Relaxed structures: YOI on WSeTe

In the stack, the two sheets are strained by up to about 3% to share a cell.

The stack (I20O20Se15Te15W15Y20), relaxed in r2SCAN+rVV10:
105
Lattice="12.3629 0 0 0.2365 12.3607 0 0 0 27.3916" pbc="T T F"
Se 5.224 0.272 7.005
Se 8.535 1.097 7.004
Se 11.848 1.921 7.003
Se 2.798 2.745 7.003
Se 6.111 3.569 7.005
Se 9.422 4.393 7.004
Se 0.372 5.217 7.002
Se 3.686 6.04 7.003
Se 6.998 6.865 7.006
Se 10.311 7.689 7.004
Se 1.259 8.513 7.001
Se 4.574 9.337 7.004
Se 7.885 10.162 7.004
Se 11.197 10.985 7.003
Se 2.147 11.81 7.001
W 0.002 0.004 8.612
W 3.318 0.827 8.612
W 6.628 1.653 8.617
W 9.941 2.476 8.614
W 0.89 3.301 8.611
W 4.203 4.123 8.614
W 7.517 4.948 8.617
W 10.829 5.772 8.614
W 1.78 6.596 8.61
W 5.09 7.42 8.617
W 8.404 8.245 8.615
W 11.715 9.069 8.613
W 2.668 9.892 8.609
W 5.978 10.716 8.618
W 9.291 11.54 8.615
Te 5.222 0.274 10.474
Te 8.538 1.095 10.469
Te 11.851 1.923 10.468
Te 2.794 2.742 10.463
Te 6.109 3.571 10.473
Te 9.426 4.39 10.47
Te 0.376 5.221 10.463
Te 3.682 6.039 10.469
Te 6.997 6.867 10.471
Te 10.312 7.687 10.471
Te 1.261 8.515 10.458
Te 4.57 9.338 10.473
Te 7.886 10.161 10.47
Te 11.199 10.985 10.471
Te 2.146 11.808 10.457
I 10.828 0.786 14.398
I 7.144 2.023 14.397
I 3.464 3.264 14.404
I 12.134 4.492 14.402
I 8.452 5.733 14.397
I 4.77 6.971 14.398
I 1.081 8.201 14.408
I 9.759 9.441 14.397
I 6.074 10.676 14.395
I 2.392 11.914 14.409
Y 4.649 0.788 16.306
Y 0.963 2.024 16.306
Y 9.641 3.26 16.305
Y 5.956 4.496 16.305
Y 2.271 5.733 16.306
Y 10.948 6.969 16.306
Y 7.263 8.204 16.305
Y 3.579 9.441 16.306
Y 12.255 10.676 16.306
Y 8.571 11.913 16.305
O 0.309 0.17 17.392
O 6.491 0.169 17.401
O 2.807 1.408 17.402
O 8.988 1.407 17.393
O 5.303 2.642 17.392
O 11.484 2.641 17.402
O 1.617 3.878 17.391
O 7.798 3.878 17.4
O 4.114 5.115 17.401
O 10.295 5.114 17.392
O 0.428 6.349 17.401
O 6.61 6.35 17.392
O 2.925 7.587 17.392
O 9.106 7.588 17.401
O 5.421 8.822 17.401
O 11.602 8.822 17.392
O 1.735 10.058 17.401
O 7.916 10.059 17.391
O 4.232 11.295 17.392
O 10.413 11.295 17.401
Y 10.83 0.788 18.492
Y 7.145 2.024 18.491
Y 3.46 3.26 18.491
Y 12.137 4.496 18.491
Y 8.452 5.732 18.491
Y 4.767 6.968 18.492
Y 1.082 8.204 18.491
Y 9.759 9.441 18.492
Y 6.074 10.677 18.492
Y 2.389 11.913 18.491
I 4.649 0.788 20.392
I 0.964 2.024 20.393
I 9.641 3.26 20.393
I 5.956 4.496 20.393
I 2.271 5.732 20.393
I 10.949 6.968 20.392
I 7.263 8.204 20.393
I 3.578 9.44 20.393
I 12.256 10.677 20.393
I 8.571 11.913 20.393
